Relaxed point defects in Ca2Mg2As2Se (R-3m)

Each is one defect in a periodic cell, named by the atoms that it adds and removes. Nearby atoms may have rearranged, and its site needn't be the most stable one. Unless it was free, the lattice is the bulk crystal's, which may come from another functional.

One Se vacancy (As18Ca18Mg18Se8), relaxed in r2SCAN:
62
Lattice="-2.155 -6.221 10.5128 -2.155 1.2442 -21.0256 15.0851 6.221 -10.5128" pbc="T T T"
Mg 8.621 4.977 -25.332
As 6.467 3.731 -24.5
As 10.775 3.733 -24.493
Ca 4.311 2.487 -22.701
Ca 8.623 2.487 -22.698
Se 8.623 4.975 -21.025
Ca 10.776 3.731 -19.353
Ca 6.465 3.733 -19.35
As 8.621 2.488 -17.561
As 4.31 2.49 -17.549
Mg 2.155 1.245 -16.719
Mg 6.465 1.245 -16.721
Mg 10.775 1.244 -16.734
Mg 12.931 4.977 -16.718
Mg -2.156 -1.243 -14.821
Mg 2.155 -1.244 -14.817
Mg 4.311 2.489 -14.817
Mg 8.621 2.488 -14.823
As -0.003 -2.49 -13.985
As 2.155 1.248 -13.985
As 6.467 1.245 -13.989
As 10.775 1.244 -13.993
As 12.93 4.977 -13.98
Ca -2.157 -3.733 -12.186
Ca -0.001 0.001 -12.189
Ca 4.312 0 -12.188
Ca 8.621 0.001 -12.19
Ca 10.775 3.732 -12.19
Se -2.156 -1.247 -10.513
Se 2.155 -1.244 -10.513
Se 8.62 2.488 -10.513
Ca 0 -2.487 -8.836
Ca 2.154 1.244 -8.836
Ca 6.463 1.244 -8.838
Ca 10.776 1.243 -8.837
Ca 12.932 4.977 -8.84
As -2.155 -3.732 -7.045
As 0 0 -7.032
As 4.308 0 -7.036
As 8.62 -0.003 -7.041
As 10.778 3.734 -7.041
Mg 2.154 -1.244 -6.203
Mg 6.464 -1.245 -6.208
Mg 8.621 2.488 -6.209
Mg 12.931 2.488 -6.205
Mg -2.156 -3.732 -4.308
Mg 0 0 -4.292
Mg 4.31 -0.001 -4.304
Mg 8.62 -0.001 -4.306
As 2.154 -1.244 -3.465
As 6.465 -1.246 -3.477
Ca -0.001 -2.487 -1.673
Ca 4.31 -2.489 -1.676
Se -2.154 -3.73 0
Se 2.153 -3.73 -0.001
Se 4.307 0.001 -0.001
Se 8.623 -0.001 0.001
Ca 2.152 -1.242 1.672
Ca 6.464 -1.242 1.675
As 0 -2.488 3.467
As 4.308 -2.487 3.474
Mg 2.154 -3.733 4.306
